Relaxed surfaces of OAcF2Tl (P4/nmm)

Miller indices refer to the conventional cell with roughly a = 4.2 Å, c = 11.0 Å. A slab's termination, or an adsorbate's site, needn't be the most stable one. Unless it was free, the lattice is the bulk crystal's, which may come from another functional.

A (001) slab (2 Ac, 4 F, 2 O and 2 Tl atoms), relaxed in r2SCAN+rVV10:
10
Lattice="4.2155 0 0 0 4.2155 0 0 0 24.5855" pbc="T T F"
Tl 0 2.108 7.9
F 0 0 9.293
F 2.108 2.108 9.293
Ac 2.108 0 10.983
O 0 0 12.293
O 2.108 2.108 12.293
Ac 0 2.108 13.603
F 0 0 15.292
F 2.108 2.108 15.292
Tl 2.108 0 16.685

A (001) slab (4 Ac, 8 F, 4 O and 4 Tl atoms), relaxed in r2SCAN+rVV10 with the first 12 atoms held:
20
Lattice="4.2155 0 0 0 4.2155 0 0 0 35.5375" pbc="T T F"
O 0 0 12.293
O 2.108 2.108 12.293
Ac 0 2.108 13.595
F 0 0 15.281
F 2.108 2.108 15.281
Tl 2.108 0 16.685
Tl 0 2.108 18.852
F 0 0 20.257
F 2.108 2.108 20.257
Ac 2.108 0 21.942
O 0 0 23.245
O 2.108 2.108 23.245
Tl 0 2.108 7.9
F 0 0 9.293
F 2.108 2.108 9.293
Ac 2.108 0 10.983
Ac 0 2.108 24.555
F 0 0 26.244
F 2.108 2.108 26.244
Tl 2.108 0 27.637
